Relaxed structures: AuBa on amorphous HfO2

The learned potential PET-MAD made the oxide and the electrode by melting and quenching. DFT then relaxed the atoms toward forces of 0.1 eV/Å.

A periodic stack of oxide and electrode (Au15Ba15Hf42O84), relaxed in r2SCAN:
156
Lattice="10.5 0 0 0 10.5 0 0 0 26.5692" pbc="T T T"
O 8.806 3.324 0.192
Hf 5.475 0.366 0.319
Hf 4.123 5.929 0.252
O 1.269 2.375 0.881
O 7.042 9.478 0.899
Hf 7.06 7.405 1.049
O 0.14 7.926 1.066
O 6.022 5.616 1.258
O 9.088 1.01 1.458
O 0.653 4.876 1.517
O 3.548 4.545 1.718
O 1.87 10.135 1.655
O 3.467 7.077 1.849
O 4.671 9.742 1.87
Hf 10.342 9.842 1.881
O 6.06 1.396 2.073
O 8.603 6.677 2.328
Hf 2.006 3.503 2.411
Hf 0.062 6.48 2.53
Hf 3.133 8.95 2.804
O 6.453 7.836 2.957
Hf 6.697 9.897 3.011
O 8.793 9.174 3.094
Hf 9.11 2.139 3.19
O 1.138 8.006 3.421
O 3.009 2.08 3.503
Hf 4.15 5.716 3.452
O 10.47 0.507 3.599
O 5.45 4.072 3.622
Hf 5.027 2.065 3.656
O 0.425 3.118 3.677
O 8.142 3.724 4.011
O 7.802 0.944 4.061
O 2.431 4.91 4.062
O 5.194 0.132 4.308
Hf 8.165 7.416 4.263
O 9.858 5.971 4.393
O 3.856 7.578 4.372
O 2.411 10.016 4.501
Hf 1.419 1.343 4.878
O 7.244 9.212 5.087
Hf 9.09 10.383 5.336
Hf 9.758 4.14 5.421
Hf 6.567 4.307 5.407
O 6.982 6.287 5.351
Hf 1.186 8.593 5.391
O 9.855 2.007 5.505
O 5.779 2.317 5.59
O 4.482 5.307 5.608
O 9.629 8.36 5.591
Hf 6.068 0.218 6.184
Hf 2.637 4.235 6.174
O 0.613 10.382 6.2
O 2.492 2.273 6.335
Hf 4.23 7.288 6.413
O 8.201 4.087 6.643
O 0.806 4.642 6.561
O 2.382 7.933 6.784
O 5.117 9.023 6.782
O 7.966 0.312 6.923
Ba 7.519 8.015 7.982
Ba 2.686 0.043 8.177
Ba 8.5 2.241 8.686
Au 5.79 0.315 9.049
Ba 4.614 5.882 10.251
Ba 0.269 5.976 10.61
Au 2.58 8.591 10.765
Au 1.871 3.039 10.98
Au 7.612 4.355 11.127
Au 7.626 10.109 11.062
Ba 4.973 2.24 11.259
Au 7.635 7.311 11.26
Au 9.934 3.342 12.533
Ba 1.143 0.198 12.791
Au 2.723 6.701 12.817
Ba 5.135 8.942 13.044
Ba 7.732 1.406 14.016
Au 4.249 1.452 14.181
Ba 7.801 5.603 14.198
Ba 2.083 3.969 14.437
Au 4.698 6.022 14.749
Au 0.182 1.599 15.617
Au 5.916 3.35 15.977
Au 6.143 8.15 16.021
Ba 4.204 0.673 17.294
Au 1.739 2.789 17.781
Au 0.726 0.117 17.95
Ba 4.518 5.623 18.039
Ba 8.924 2.806 18.139
Ba 8.546 8.424 18.127
O 5.531 1.621 19.541
O 8.572 0.471 19.665
O 6.489 9.018 19.822
O 0.417 5.175 20.199
O 8.033 6.718 20.2
Hf 1.654 3.583 20.413
O 5.143 6.758 20.424
Hf 10.442 0.209 20.527
Hf 6.798 0.331 20.498
O 3.606 4.303 20.476
O 0.112 2.218 20.885
Hf 4.857 2.605 21.117
O 1.777 10.021 21.201
O 2.945 1.999 21.266
Hf 9.535 6.025 21.279
Hf 6.649 7.7 21.316
O 10.054 8.572 21.308
O 5.871 4.361 21.631
O 7 1.938 21.778
Hf 4.311 5.734 21.906
O 4.997 0.515 22.013
O 8.904 4.248 22.053
O 2.471 6.456 22.187
Hf 1.454 8.207 22.155
O 7.258 9.675 22.293
Hf 3.078 0.393 22.495
O 1.267 3.756 22.549
O 9.872 0.497 22.565
O 8.18 7.133 22.833
Hf 7.195 3.662 22.923
Hf 10.166 2.545 23.005
O 0.149 6.487 22.961
O 3.226 8.936 22.987
O 5.299 7.217 23.052
Hf 9.13 9.128 23.288
O 3.663 4.485 23.457
Hf 6.607 0.722 23.706
O 5.443 2.502 23.652
Hf 1.699 5.273 23.842
O 0.7 8.997 23.778
O 8.281 2.24 23.955
O 2.638 1.348 24.205
O 10.11 4.289 24.372
O 7.298 4.839 24.518
Hf 9.034 6.126 24.512
Hf 4.31 8.249 24.582
O 8.195 10.31 24.659
Hf 3.881 3.006 24.861
O 5.315 10.063 24.855
O 9.328 8.037 25.036
O 0.175 1.946 25.135
O 3.022 6.715 25.182
O 2.193 4.022 25.492
O 0.495 6.115 25.561
Hf 0.803 8.165 25.73
O 2.581 9.319 25.709
O 6.792 1.61 25.948
Hf 8.879 1.232 25.967
O 5.043 4.22 25.968
Hf 1.889 0.723 26.163
O 5.384 7.466 26.192
Hf 0.295 3.878 26.28
O 8.152 6.08 26.41
O 0.016 10.186 26.352
O 3.817 1.511 26.482
Hf 7.043 4.375 26.475

A periodic stack of oxide and electrode (Au15Ba15Hf42O84), relaxed in r2SCAN:
156
Lattice="10.5 0 0 0 10.5 0 0 0 24.7551" pbc="T T T"
O 6.91 8.208 0.036
O 9.49 7.264 0.122
O 4.405 1.036 0.297
Hf 7.528 10.184 0.317
O 7.257 1.685 0.605
Hf 2.61 6.868 0.571
O 1.121 5.263 0.729
O 9.412 9.62 0.979
O 3.643 8.608 1.425
O 6.738 6.091 1.645
Hf 5.504 7.759 1.587
O 2.285 0.263 1.698
O 9.771 2.77 1.665
O 5.443 3.128 1.743
O 4.047 6.062 1.749
Hf 0.161 0.84 1.79
O 6.184 9.755 1.853
O 1.383 7.575 2.021
Hf 9.86 7.89 2.241
Hf 4.247 1.284 2.325
Hf 0.176 4.436 2.366
O 9.307 5.84 2.363
Hf 7.572 2.359 2.542
O 2.911 2.717 2.474
Hf 4.173 4.399 2.792
O 8.667 0.702 3.006
Hf 2.364 9.099 3.012
O 8.046 8.047 3.064
O 0.366 9.715 3.134
O 2.133 4.89 3.262
O 6.167 1.245 3.477
O 0.683 1.754 3.631
Hf 7.402 6.018 3.65
O 7.978 3.984 3.66
O 5.701 7.893 3.787
Hf 6.92 9.714 3.848
O 3.731 10.473 3.791
O 5.524 5.073 4.105
O 0.043 7.351 4.218
O 2.942 7.67 4.466
O 4.128 2.876 4.551
Hf 1.996 3.026 4.622
O 0.171 4.365 4.594
Hf 9.999 0.456 4.791
Hf 1.574 6.175 4.905
O 8.467 9.597 5.19
O 8.37 6.244 5.43
O 5.779 9.911 5.523
Hf 4.075 0.836 5.708
O 9.109 2.007 5.681
Hf 4.58 8.143 5.693
Hf 8.855 4.011 5.81
O 2.199 1.584 5.948
O 2.686 4.639 5.872
Hf 4.952 4.181 6.029
O 0.357 9.677 6.005
Hf 9.741 7.961 6.071
O 6.92 4.011 6.332
O 4.861 6.297 6.414
O 3.36 9.606 6.385
O 0.84 6.844 6.618
O 4.964 2.118 6.966
Ba 7.378 0.833 7.361
Ba 6.928 6.206 8.188
Ba 1.581 10.29 8.184
Au 9.683 4.041 8.395
Ba 2.321 5.743 8.469
Au 9.04 8.78 8.684
Au 4.977 8.887 8.657
Ba 4.752 2.22 9.764
Au 1.282 3.066 9.986
Au 7.634 4.019 10.405
Au 7.033 9.751 10.396
Au 4.926 5.307 10.851
Au 2.264 0.838 11.369
Ba 9.361 1.455 11.378
Ba 9.269 7.209 11.606
Ba 4.288 8.474 11.815
Ba 2.367 4.38 12.805
Au 4.594 1.267 12.999
Ba 6.599 4.131 13.465
Ba 1.637 0.209 14.385
Au 0.719 7.335 14.511
Au 9.253 2.321 14.588
Au 8.457 7.16 14.677
Au 3.525 7.468 14.784
Ba 6.836 10.22 15.051
Au 3.974 2.547 15.389
Au 8.648 4.702 16.07
Ba 1.341 4.646 16.668
Ba 5.912 6.198 16.881
Ba 2.121 8.678 17.652
O 6.801 10.091 17.923
Hf 3.722 1.793 18.016
O 1.802 2.373 17.97
O 9.014 2.383 18.224
O 5.68 2.334 18.346
O 3.854 10.434 18.587
O 2.003 6.204 18.708
O 4.535 7.766 18.721
Hf 7.402 1.329 18.827
O 4.636 4.844 18.758
O 0.457 10.431 18.767
Hf 8.587 4.452 18.895
Hf 0.278 1.885 19.081
O 0.038 4.394 19.072
O 7.393 6.119 19.061
Hf 5.47 9.469 19.255
O 9.659 7.564 19.698
Hf 3.664 6.283 19.819
O 7.401 3.171 20.082
Hf 5.285 3.562 20.068
O 3.654 2.353 20.151
O 8.88 0.499 20.259
Hf 0.662 6.104 20.277
O 1.653 8.366 20.31
O 6.252 0.584 20.388
Hf 10.317 9.357 20.373
Hf 7.925 7.081 20.771
O 6.344 8.466 20.858
O 0.922 1.973 20.953
O 8.909 5.267 21.003
O 3.727 4.628 21.2
O 6.108 4.87 21.454
O 1.16 4.596 21.569
O 4.282 7.135 21.677
Hf 2.535 3.033 21.817
Hf 7.62 0.757 21.936
O 8.867 8.69 21.883
Hf 2.328 7.888 22.172
O 0.687 9.893 22.174
O 8.96 2.362 22.252
Hf 7.807 4.023 22.259
O 0.373 7.026 22.382
O 6.445 2.331 22.578
O 7.103 6.752 22.743
Hf 0.2 1.428 22.841
O 2.533 1.268 22.889
Hf 4.702 5.391 22.91
Hf 5.649 8.383 22.86
O 3.819 9.27 23.011
O 6.46 10.21 23.292
O 2.574 6.037 23.448
O 8.962 0.158 23.482
O 0.949 3.153 23.517
O 3.992 3.564 23.504
Hf 0.572 5.118 23.455
Hf 10.086 8.814 23.592
O 9.033 4.867 23.721
O 6.448 4.526 24.04
O 1.653 8.497 24.209
O 4.806 7.008 24.304
Hf 2.752 10.464 24.324
Hf 5.564 2.639 24.376
O 0.728 0.554 24.611
Hf 7.744 6.224 24.614

A periodic stack of oxide and electrode (Au15Ba15Hf42O84), relaxed in r2SCAN:
156
Lattice="10.5 0 0 0 10.5 0 0 0 26.3352" pbc="T T T"
O 0.811 0.915 0.028
Hf 3.964 3.568 0.1
Hf 0.664 4.221 0.108
Hf 2.415 10.193 0.073
O 6.132 0.948 0.447
O 9.098 8.425 0.806
O 9.387 5.816 0.875
Hf 5.625 9.511 0.87
O 6.835 5.265 0.97
O 4.053 5.536 0.988
O 1.479 5.93 1.178
Hf 0.376 7.664 1.243
Hf 9.899 1.446 1.374
O 7.842 2.537 1.566
O 2.351 3.507 1.642
O 6.883 7.75 1.629
O 3.668 0.165 1.712
O 1.579 9.229 1.731
O 10.183 3.439 1.813
O 4.728 2.762 1.905
O 4.457 8.119 1.888
Hf 8.425 4.5 2.102
Hf 5.512 6.321 2.14
O 1.05 1.311 2.562
Hf 6.203 1.62 2.57
O 6.671 10.136 2.585
Hf 8.317 8.858 2.754
Hf 2.516 5.257 2.925
O 9.343 0.148 2.954
Hf 3 1.872 2.983
O 10.099 7.778 3.135
Hf 3.149 9.072 3.107
O 2.174 7.339 3.433
O 6.788 5.335 3.501
O 4.303 5.9 3.777
O 4.738 1.043 3.942
O 9.223 4.945 3.876
O 6.773 2.83 4.136
O 3.575 3.488 4.229
O 2.408 0.092 4.259
Hf 0.352 0.635 4.364
O 1.23 5.182 4.41
O 7.792 7.989 4.479
O 4.357 8.741 4.809
O 1.382 2.433 4.865
Hf 5.397 4.352 4.871
Hf 0.686 7.443 4.935
O 9.423 1.987 5.128
Hf 8.013 6.09 5.097
Hf 10.334 3.894 5.339
O 0.197 9.392 5.418
Hf 4.723 0.089 5.728
O 6.131 6.045 5.949
O 6.622 0.507 5.992
Hf 7.55 2.33 6.015
O 9.774 6.571 6.021
Hf 4.137 7.088 6.048
Hf 2.768 3.198 6.181
O 8.445 4.211 6.232
O 3.78 4.981 6.348
O 2.172 7.424 6.365
O 5.849 3.289 6.519
O 3.469 1.366 6.673
Ba 8.27 9.174 6.942
O 1.071 3.94 6.957
Ba 2.023 9.805 7.97
Au 5.061 8.422 8.146
Ba 6.214 5.041 8.591
Ba 1.424 5.891 8.578
Au 10.064 8.284 9.749
Au 7.298 8.144 9.784
Ba 9.314 0.726 11.008
Au 1.807 8.791 11.309
Au 6.398 5.524 12.127
Ba 5.337 8.571 12.27
Ba 2.98 1.217 12.694
Ba 9.349 7.018 13.027
Au 0.223 2.68 13.43
Au 7.887 10.119 13.586
Ba 3.212 5.427 13.655
Au 2.46 8.684 14.064
Ba 7.372 3.23 14.285
Au 6.469 6.511 14.892
Au 5.599 0.353 14.97
Au 4.276 2.851 15.128
Ba 10.479 10.376 15.421
Au 10.222 4.461 15.527
Au 1.005 6.937 15.712
Au 3.052 0.517 16.048
Au 7.362 8.938 16.134
Ba 4.057 8.073 17.077
Ba 2.29 3.445 17.527
Ba 8.86 6.553 17.838
Ba 6.652 0.763 18.567
O 0.622 6.699 19.635
O 0.855 3.136 19.839
O 3.869 4.343 19.761
O 3.644 7.825 19.765
O 0.43 10.207 19.868
O 9.031 4.855 20.096
O 6.292 6.375 20.075
O 5.978 9.51 20.313
O 3.965 0.989 20.414
O 8.809 8.296 20.419
O 6.384 2.913 20.458
O 8.497 1.306 20.609
Hf 10.461 1.448 20.58
Hf 0.521 4.936 20.643
Hf 0.3 8.355 20.66
Hf 4.12 6.142 20.792
Hf 7.242 4.806 20.926
Hf 4.383 2.864 21.043
Hf 4.024 9.488 20.981
Hf 7.026 8.055 21.252
O 2.375 5.545 21.704
O 2.038 9.082 21.731
O 5.254 4.785 22.07
O 4.986 7.676 22.052
Hf 7.326 1.863 22.167
O 7.742 6.283 22.319
O 0.149 1.614 22.472
O 0.044 4.637 22.527
O 3.005 2.806 22.6
O 0.104 7.516 22.564
O 7.626 3.699 22.704
O 5.428 1.892 22.752
O 4.331 10.027 22.956
O 7.063 9.082 23.065
Hf 2.032 4.533 23.583
Hf 9.403 5.996 23.565
Hf 1.454 8.692 23.631
Hf 3.669 1.299 23.742
O 8.047 1.169 23.969
Hf 6.082 4.836 24.001
O 3.192 7.572 24.027
Hf 5.132 8.418 24.037
O 10.214 9.864 24.003
O 2.045 0.126 24.243
Hf 0.023 1.415 24.462
O 4.008 4.728 24.588
Hf 8.359 9.573 24.636
O 1.248 3.032 24.708
O 8.913 7.616 24.689
O 8.027 5.205 24.835
O 0.592 5.678 24.912
O 5.87 6.647 24.866
O 5.966 3.333 25.366
Hf 2.759 6.3 25.649
O 3.554 1.727 25.669
O 6.712 8.838 25.651
O 4.223 9.442 25.663
Hf 7.492 2.091 25.829
O 9.484 2.783 25.768
O 1.475 8.28 25.778
O 8.723 0.395 26.241
Hf 7.764 6.823 26.193

A periodic stack of oxide and electrode (Au15Ba15Hf42O84), relaxed in r2SCAN:
156
Lattice="10.5 0 0 0 10.5 0 0 0 25.2576" pbc="T T T"
O 4.942 0.492 0.101
Hf 5.698 4.583 0.121
O 9.163 8.487 0.102
Hf 3.503 2.11 0.318
Hf 3.469 7.32 0.307
O 1.523 1.443 0.567
Hf 7.429 7.257 0.597
O 7.582 10.469 0.931
O 9.221 2.973 1.033
O 9.276 6.227 1.021
O 1.759 6.513 1.122
O 5.5 7.962 1.051
O 4.247 5.702 1.403
O 3.219 9.073 1.391
O 0.615 9.73 1.428
Hf 7.333 1.966 1.56
O 5.389 3.029 1.579
O 6.878 5.453 1.691
O 2.836 3.382 1.842
Hf 5.155 9.861 1.794
Hf 9.219 9.527 2.033
O 3.619 0.974 2.259
Hf 9.003 4.704 2.258
O 7.783 8.1 2.505
Hf 2.444 5.22 2.619
Hf 2.043 10.325 2.732
O 0.385 4.238 2.849
O 8.918 0.749 2.966
O 6.118 0.912 2.956
O 7.828 3.2 3.062
Hf 5.411 5.57 3.26
Hf 4.219 2.799 3.404
O 4.96 9.219 3.705
O 3.612 6.401 3.928
O 9.841 8.94 3.879
O 1.294 1.272 3.988
O 8.41 5.508 4.067
O 1.051 6.415 4.267
Hf 0.739 3.117 4.433
O 2.309 9.189 4.363
O 2.647 3.893 4.478
O 5.725 3.944 4.475
Hf 7.887 7.542 4.458
Hf 9.101 0.326 4.935
O 6.031 6.94 4.876
Hf 5.741 0.197 4.95
O 4.282 1.539 5.035
Hf 7.63 3.379 5.053
Hf 4.095 8.024 5.213
O 7.551 9.477 5.206
O 9.547 2.365 5.26
Hf 0.738 8.114 5.297
O 7.267 1.473 5.596
Hf 2.364 5.712 5.759
O 9.147 7.348 6.061
O 0.674 4.269 6.218
O 10.445 9.994 6.226
O 4.668 9.59 6.321
Ba 2.501 0.535 6.622
O 8.104 4.427 6.696
O 3.933 6.431 6.723
Hf 9.775 5.62 6.854
O 1.007 6.789 6.974
Ba 6.01 5.602 7.886
Ba 8.762 9.112 8.356
Ba 9.613 2.673 8.629
Ba 2.07 7.087 9.363
Au 9.339 5.905 9.512
Au 0.922 0.011 9.886
Au 7.484 1.255 10.591
Ba 3.275 2.769 10.642
Au 7.059 7.269 10.61
Au 4.689 5.874 10.855
Au 0.416 4.386 11.273
Ba 5.224 9.69 12.192
Au 1.859 9.073 12.294
Ba 7.133 4.219 12.411
Ba 10.15 1.167 12.672
Ba 9.431 7.613 12.682
Au 4.683 2.358 13.499
Ba 2.847 6.099 13.456
Au 1.966 2.99 13.671
Au 10.365 4.701 14.187
Au 5.809 7.28 14.216
Au 8.043 5.951 15.047
Au 0.925 1.473 15.841
Ba 2.287 9.144 16.038
Au 0.029 6.815 16.296
Au 4.356 6.477 16.444
Ba 3.398 3.326 16.587
Ba 9.328 4.002 17.307
Ba 7.17 7.859 17.465
O 9.009 1.606 18.066
O 1.034 3.024 18.451
O 0.97 9.53 18.452
Hf 0.341 0.982 18.675
O 5.64 1.066 19.053
Hf 0.532 7.701 19.109
O 4.293 8.368 19.105
O 3.758 4.091 19.191
O 1.936 5.991 19.238
O 6.055 5.988 19.295
Hf 4.116 6.379 19.292
O 6.855 3.196 19.406
Hf 7.655 1.224 19.479
O 9.104 7.741 19.553
O 6.99 9.636 19.593
O 3.359 0.946 19.836
O 9.438 0.163 20.05
Hf 1.806 4.068 19.951
Hf 4.881 9.916 20.145
Hf 4.824 2.635 20.155
O 9.267 4.82 20.377
O 0.86 1.724 20.644
Hf 7.259 4.854 20.58
O 1.201 7.95 20.945
Hf 7.98 8.551 20.98
O 7.881 1.722 21.445
O 3.081 3.071 21.455
O 3.937 6.613 21.525
O 5.593 3.924 21.567
O 7.185 6.766 21.586
Hf 2.553 1.043 21.689
O 3.442 9.636 21.727
O 1.303 4.76 21.788
O 5.909 9.018 21.811
Hf 9.83 0.989 21.891
O 4.988 1.252 21.855
Hf 9.836 4.85 22.414
Hf 2.455 7.843 22.39
O 8.879 9.633 22.381
O 7.871 4.21 22.505
O 0.994 10.498 22.563
O 10.137 2.753 22.915
Hf 6.6 2.666 22.963
O 9.845 6.743 23.045
Hf 5.743 7.081 22.989
Hf 3.074 4.51 23.076
Hf 4.949 10.249 23.391
O 6.781 0.707 23.588
O 2.163 6.243 23.741
O 3.041 0.712 23.819
O 4.168 8.319 23.813
O 4.665 3.206 24.082
O 4.516 5.726 24.056
O 6.788 8.492 24.135
Hf 8.174 9.952 24.249
O 1.538 8.416 24.329
O 9.845 0.71 24.414
O 2.164 3.36 24.37
O 6.889 5.978 24.395
O 10.447 4.748 24.502
Hf 1.22 10.341 24.613
Hf 0.219 6.735 24.836
Hf 0.147 2.807 24.882
O 7.063 3.055 24.931

A periodic stack of oxide and electrode (Au15Ba15Hf42O84), relaxed in r2SCAN:
156
Lattice="10.5 0 0 0 10.5 0 0 0 25.0346" pbc="T T T"
Hf 2.292 5.279 0.146
O 8.001 5.583 0.316
Hf 1.323 1.506 0.36
Hf 7.765 1.337 0.606
Hf 10.376 8.671 0.639
O 9.849 2.126 0.658
O 5.907 2.535 0.759
O 1.083 10.144 1.151
O 6.145 0.109 1.378
O 8.814 10.062 1.45
O 1.369 7.515 1.609
O 7.043 7.627 1.561
O 3.65 9.863 1.667
O 9.817 4.698 1.874
O 6.129 4.916 1.903
O 7.992 2.544 2.213
O 2.281 5.12 2.194
O 1.396 2.216 2.299
O 9.46 7.476 2.258
Hf 7.873 5.856 2.458
Hf 10 2.837 2.742
Hf 5.973 3.057 2.822
O 4.123 1.941 2.858
Hf 8.031 8.928 2.914
Hf 2.177 9.016 2.876
Hf 5.011 0.065 3.112
Hf 0.525 6.122 3.097
Hf 2.75 3.432 3.336
O 6.319 9.249 3.862
O 1.202 10.319 3.908
O 4.557 4.17 3.992
O 6.944 6.825 4.046
O 3.871 9.036 4.048
O 6.367 1.423 4.059
O 0.802 4.038 4.087
O 9.282 5.797 4.123
O 7.31 4.004 4.173
O 1.47 7.45 4.262
O 9.45 1.825 4.359
O 8.959 9.325 4.672
Hf 5.316 7.768 5.045
Hf 10.469 0.267 5.343
Hf 7.682 2.268 5.425
Hf 7.882 5.523 5.575
Hf 4.675 4.108 6.004
Hf 1.422 3.651 6.126
O 5.82 5.789 6.131
O 3.624 7.36 6.157
O 0.927 1.717 6.398
Hf 1.663 7.427 6.389
O 8.428 0.659 6.51
O 5.911 2.69 6.494
O 0.91 5.611 6.537
O 6.243 8.706 6.501
O 8.428 3.858 6.577
Hf 8.2 9.001 6.641
O 0.456 9.163 6.562
O 8.544 7.034 6.723
O 3.1 3.876 7.229
Ba 1.19 0.04 8.74
Ba 5.066 7.621 8.661
Ba 7.311 1.998 8.769
Ba 9.501 5.797 8.809
Au 1.859 7.3 9.288
Au 8.523 9.313 9.37
Ba 2.887 4.004 9.811
Au 10.42 2.769 10.085
Au 6.193 4.868 10.545
Au 3.948 9.958 10.915
Au 10.407 8.151 11.146
Au 8.7 0.891 11.421
Ba 2.877 6.77 12.484
Ba 5.256 2.181 12.616
Ba 7.312 8.603 12.566
Ba 9.134 4.272 12.715
Ba 1.042 0.33 12.975
Au 2.189 3.472 13.247
Au 6.005 5.37 13.273
Au 4.096 9.71 13.725
Au 10.413 7.485 13.853
Au 8.052 1.323 14.104
Au 5.091 7.353 14.948
Au 0.858 5.09 15.102
Au 9.329 9.629 15.33
Ba 4.456 4.253 16.319
Ba 2.052 7.981 16.393
Ba 5.981 10.122 16.431
Ba 8.552 6.565 16.62
Ba 9.69 2.36 16.689
O 6.743 4.848 17.162
O 2.696 2.851 17.975
O 9.223 4.487 18.442
O 0.35 6.94 18.423
O 3.932 0.456 18.699
O 1.928 9.222 18.747
Hf 1.974 1.225 18.79
O 7.556 2.187 18.766
O 5.01 8.143 18.827
O 8.56 8.363 18.79
O 10.204 0.272 18.897
Hf 7.235 4.242 18.914
O 6.681 10.319 18.921
O 5.184 3.389 19.087
Hf 0.388 5.143 19.341
Hf 10.498 8.728 19.31
Hf 5.498 1.407 19.739
O 2.443 5.392 19.675
Hf 8.435 0.638 19.769
Hf 6.819 8.303 19.808
Hf 3.697 9.164 19.764
O 0.994 3.058 19.894
Hf 3.269 3.528 19.883
O 6.923 6.202 19.85
O 1.771 0.553 20.923
O 5.051 10.083 20.984
O 7.582 4.054 21.051
O 7.998 9.571 21.074
O 6.89 1.381 21.232
O 9.415 1.661 21.231
O 4.253 2.286 21.204
O 0.215 5.831 21.187
O 0.185 8.601 21.303
O 2.951 8.104 21.417
Hf 2.347 5.893 21.712
O 4.465 5.923 21.662
Hf 0.739 2.268 21.804
Hf 6.532 5.658 21.799
O 6.201 7.903 21.805
O 2.393 3.768 22.135
Hf 6.596 10.153 22.441
Hf 8.004 2.655 22.456
Hf 1.69 9.629 22.47
O 8.202 6.273 22.812
Hf 10.127 7.134 22.754
O 9.917 3.433 22.901
O 5.947 3.737 22.948
Hf 4.426 7.652 22.98
Hf 4.162 2.746 23.18
O 1.002 0.914 23.381
O 5.28 1.038 23.389
O 7.874 0.788 23.634
O 3.4 9.394 23.626
O 2.897 6.535 23.716
O 5.738 6.265 23.946
O 0.79 8.559 23.864
O 5.877 8.969 24.113
O 8.932 8.35 24.205
O 0.265 5.926 24.373
O 7.9 3.258 24.46
Hf 7.285 7.409 24.632
O 3.247 1.578 24.743
O 4.003 4.256 24.732
Hf 9.719 4.219 24.794
O 1.268 3.615 24.922
Hf 6.162 4.389 24.967
Hf 4.529 10.482 24.964

A periodic stack of oxide and electrode (Au15Ba15Hf42O84), relaxed in r2SCAN:
156
Lattice="10.5 0 0 0 10.5 0 0 0 26.0177" pbc="T T T"
O 10.138 5.563 0.305
Hf 2.841 7.658 0.55
Hf 6.744 3.175 0.724
Hf 6.431 6.403 0.914
O 4.395 6.389 0.992
O 6.538 8.558 0.974
Hf 5.353 10.368 0.964
O 1.821 0.607 1.204
O 1.994 5.759 1.187
O 9.12 8.475 1.2
Hf 9.798 3.586 1.333
O 1.078 8.283 1.405
O 3.901 9.043 1.631
Hf 0.024 10.119 1.637
O 5.529 1.823 1.723
O 2.256 3.144 1.706
O 5.857 4.604 2.047
Hf 3.602 4.698 2.07
Hf 10.147 6.853 2.079
O 10.412 1.859 2.207
O 8.073 2.827 2.389
O 7.841 6.657 2.434
O 9.802 4.948 2.821
O 8.816 10.376 2.817
Hf 7.563 8.74 2.915
O 6.029 10.176 2.948
Hf 2.034 1.651 3.102
O 3.671 0.536 3.449
Hf 7.679 4.662 3.521
O 0.93 10.359 3.488
O 3.779 3.016 3.582
Hf 4.148 9.053 3.677
O 3.438 5.518 3.85
O 5.703 7.752 3.77
Hf 5.498 1.537 3.924
O 10.009 7.7 3.943
Hf 9.307 1.64 3.98
O 2.386 8.129 4.057
O 0.877 2.432 4.536
O 6.115 3.613 4.561
O 7.377 1.115 4.849
O 8.965 3.492 4.877
O 7.642 5.977 5.025
O 7.76 8.627 4.973
Hf 0.792 9.259 5.201
Hf 4.204 3.938 5.303
Hf 2.832 6.704 5.443
O 9.856 0.434 5.504
Hf 0.37 3.95 5.756
Hf 6.126 7.458 5.815
O 4.534 1.859 5.892
Hf 9.259 7.062 5.928
O 4.143 8.272 5.912
O 2.298 4.658 6.085
O 4.864 5.754 6.09
O 1.088 7.331 6.168
Hf 8.021 10.265 6.214
O 2.234 10.17 6.265
Hf 4.285 10.373 6.499
O 9.662 8.9 6.733
O 9.846 5.335 6.823
O 6.133 9.514 6.86
O 7.577 7.108 7.227
Ba 7.422 4.298 7.279
Ba 0.627 0.595 8.275
Au 8.126 1.309 8.625
Ba 1.092 5.432 8.876
Ba 7.71 8.642 9.35
Au 9.292 3.275 10.223
Au 5.846 6.006 10.214
Ba 3.53 8.663 10.558
Au 0.257 8.196 10.718
Ba 6.632 1.77 11.764
Au 1.257 5.849 12.139
Ba 8.462 5.97 12.251
Au 6.267 8.709 12.299
Au 9.051 9.841 12.282
Au 3.262 0.367 12.918
Ba 0.663 2.51 12.892
Ba 4.37 5.541 13.028
Ba 1.135 8.492 14.177
Au 4.363 2.557 14.277
Au 6.949 3.827 14.386
Au 8.501 8.653 14.785
Au 1.619 5.239 14.905
Ba 5.482 10.018 15.179
Au 6.443 6.792 15.262
Au 3.787 7.269 15.888
Ba 9.069 5.551 16.394
Ba 4.579 4.311 17.231
Au 1.635 6.547 17.384
Ba 9.01 9.786 18.25
O 9.063 7.25 18.519
O 6.538 5.123 18.836
O 6.607 8.535 19.379
Hf 0.122 6.556 19.633
O 9.824 1.444 19.744
O 4.804 3.016 19.672
O 1.423 3.968 19.729
Hf 7.402 6.746 19.66
Ba 3.05 8.732 19.77
O 2.498 0.891 19.967
O 9.023 5.464 20.222
O 4.868 10.411 20.163
Hf 1.067 2.161 20.405
O 0.318 8.316 20.489
Hf 6.195 4.12 20.637
O 8.4 10.022 20.866
Hf 4.172 1.619 20.971
O 7.938 3.345 21.139
Hf 6.345 9.541 21.107
O 3.293 6.435 21.197
O 6.251 6.002 21.254
Hf 2.385 4.714 21.411
Hf 8.677 1.455 21.462
O 0.643 5.705 21.549
O 8.056 7.702 21.573
O 6.583 1.104 21.671
O 2.559 2.684 21.787
Hf 9.427 4.622 22.018
O 10.321 2.796 22.098
Hf 9.698 8.933 22.076
O 5.15 8.243 22.172
O 5.021 3.592 22.264
O 10.178 0.316 22.602
O 2.398 8.905 22.569
O 4.461 0.684 22.893
Hf 6.717 7.138 23.025
O 7.856 5.316 23.144
Hf 3.369 7.198 23.127
O 2.738 5.024 23.413
O 8.25 1.662 23.545
O 7.013 9.365 23.535
Hf 6.374 0.961 23.803
O 5.052 6.24 23.841
O 10.27 4.86 23.931
Hf 3.101 10.195 23.9
O 9.481 8.381 23.967
Hf 4.789 4.253 24.143
Hf 10.122 1.569 24.346
O 1.655 1.003 24.37
O 5.808 2.579 24.839
O 1.98 6.948 24.799
O 3.788 8.6 24.898
Hf 8.528 5.163 25.05
Hf 1.436 5.066 25.159
O 7.532 7.036 25.178
Hf 8.208 9.072 25.366
O 6.335 4.822 25.492
O 4.032 0.688 25.6
O 0.667 3 25.609
O 3.356 3.891 25.58
O 6.909 0.245 25.693
O 9.71 0.161 25.71
O 8.612 3.143 25.674
Hf 2.498 1.997 26.002
